Relaxed structures: Fm-3m Ni(111) on Im-3m Ta(110)

9 cells of Ni(111) on 6 of Ta(110), with [1-32] along [001]; the film is strained by +2.0% and −3.8% in the plane and +1.0% along its normal. The learned potential PET-MAD placed the film on the substrate, for up to three pairs of terminations. DFT then relaxed up to 6 Å on each side of the interface, with the rest of the substrate held and the rest of the film rigid, and the same atoms of each slab alone.

The interface (Ni54Ta30), relaxed in r2SCAN+rVV10:
84
Lattice="-3.8036 -5.3791 0 4.7545 -5.3791 0 0 0 34.56" pbc="T T F"
Ta 0.001 -8.071 6.531
Ta -0.95 -5.382 6.531
Ta 1.902 -5.382 6.531
Ta -1.901 -2.692 6.531
Ta 0.951 -2.692 6.531
Ta 0.001 -0.003 6.531
Ta -1.902 -6.725 8.736
Ta 0.951 -6.725 8.736
Ta -2.852 -4.035 8.736
Ta 0 -4.035 8.736
Ta 2.853 -4.035 8.736
Ta -0.951 -1.346 8.736
Ta 0 -8.069 11.1
Ta -0.951 -5.379 11.1
Ta 1.902 -5.379 11.1
Ta -1.902 -2.69 11.1
Ta 0.951 -2.69 11.1
Ta 0 0 11.1
Ta -1.899 -6.729 13.373
Ta 0.954 -6.726 13.389
Ta 3.806 -6.716 13.371
Ta -2.85 -4.041 13.406
Ta 0 -4.031 13.406
Ta 2.853 -4.035 13.424
Ta 0.084 -8.035 15.723
Ta -1.012 -5.382 15.68
Ta 1.832 -5.415 15.729
Ta 4.693 -5.422 15.7
Ta -1.827 -2.691 15.675
Ta 1.02 -2.646 15.699
Ni -2.164 -6.412 17.788
Ni -0.644 -1.672 17.785
Ni 1.054 -9.886 17.94
Ni 1.758 -7.571 17.873
Ni 0.205 -5.859 17.878
Ni -1.402 -4.024 17.876
Ni 0.906 -3.543 17.946
Ni -0.632 -8.22 18.005
Ni 2.612 -5.218 18.004
Ni 2.748 -6.628 19.943
Ni -1.175 -5.425 19.916
Ni -0.428 -3.028 19.928
Ni 0.302 -0.621 19.896
Ni 2.017 -8.979 19.955
Ni 0.406 -7.209 19.961
Ni 1.162 -4.845 19.975
Ni 3.492 -4.198 20.002
Ni 1.863 -2.414 19.954
Ni -2.516 -5.007 21.941
Ni -0.194 -4.411 21.949
Ni 0.543 -2.01 21.948
Ni 0.662 -8.585 21.972
Ni -0.935 -6.795 21.954
Ni 1.397 -6.207 21.965
Ni 3.721 -5.605 21.956
Ni 2.131 -3.807 21.966
Ni -1.768 -2.614 21.959
Ni 0.885 -9.971 23.967
Ni -0.7 -8.178 23.967
Ni 1.624 -7.581 23.967
Ni -2.285 -6.385 23.967
Ni 0.04 -5.787 23.967
Ni 2.364 -5.19 23.967
Ni -1.545 -3.994 23.967
Ni 0.779 -3.397 23.967
Ni -0.806 -1.604 23.967
Ni 1.906 -8.975 25.989
Ni 0.321 -7.182 25.989
Ni 2.646 -6.584 25.989
Ni -1.263 -5.389 25.989
Ni 1.061 -4.791 25.989
Ni 3.385 -4.194 25.989
Ni -0.524 -2.998 25.989
Ni 1.8 -2.401 25.989
Ni 0.216 -0.608 25.989
Ni 0.603 -8.577 28.012
Ni -0.982 -6.784 28.012
Ni 1.343 -6.186 28.012
Ni 3.667 -5.588 28.012
Ni -2.567 -4.991 28.012
Ni -0.242 -4.393 28.012
Ni 2.082 -3.795 28.012
Ni -1.827 -2.6 28.012
Ni 0.497 -2.002 28.012

The strained slab of Fm-3m Ni(111) alone (Ni54), relaxed in r2SCAN+rVV10:
54
Lattice="-3.8036 -5.3791 0 4.7545 -5.3791 0 0 0 24" pbc="T T F"
Ni 1.034 -10.002 6.995
Ni -0.551 -8.209 6.995
Ni 1.773 -7.611 6.995
Ni -2.136 -6.416 6.995
Ni 0.188 -5.818 6.995
Ni 2.513 -5.221 6.995
Ni -1.396 -4.025 6.995
Ni 0.928 -3.428 6.995
Ni -0.657 -1.634 6.995
Ni 2.033 -9.008 8.986
Ni 0.448 -7.215 8.986
Ni 2.772 -6.617 8.986
Ni -1.137 -5.422 8.986
Ni 1.188 -4.824 8.986
Ni 3.512 -4.226 8.986
Ni -0.397 -3.031 8.986
Ni 1.927 -2.433 8.986
Ni 0.342 -0.64 8.986
Ni 0.71 -8.601 10.994
Ni -0.875 -6.808 10.994
Ni 1.449 -6.211 10.994
Ni 3.774 -5.613 10.994
Ni -2.46 -5.015 10.994
Ni -0.135 -4.418 10.994
Ni 2.189 -3.82 10.994
Ni -1.72 -2.625 10.994
Ni 0.604 -2.027 10.994
Ni 0.984 -9.993 13.011
Ni -0.601 -8.2 13.011
Ni 1.723 -7.602 13.011
Ni -2.186 -6.407 13.011
Ni 0.139 -5.809 13.011
Ni 2.463 -5.211 13.011
Ni -1.446 -4.016 13.011
Ni 0.878 -3.418 13.011
Ni -0.707 -1.625 13.011
Ni 2.005 -8.996 15.033
Ni 0.42 -7.203 15.033
Ni 2.745 -6.606 15.033
Ni -1.165 -5.41 15.033
Ni 1.16 -4.813 15.033
Ni 3.484 -4.215 15.033
Ni -0.425 -3.02 15.033
Ni 1.899 -2.422 15.033
Ni 0.315 -0.629 15.033
Ni 0.702 -8.598 17.056
Ni -0.883 -6.805 17.056
Ni 1.441 -6.207 17.056
Ni 3.766 -5.61 17.056
Ni -2.468 -5.012 17.056
Ni -0.143 -4.414 17.056
Ni 2.181 -3.817 17.056
Ni -1.728 -2.621 17.056
Ni 0.596 -2.023 17.056
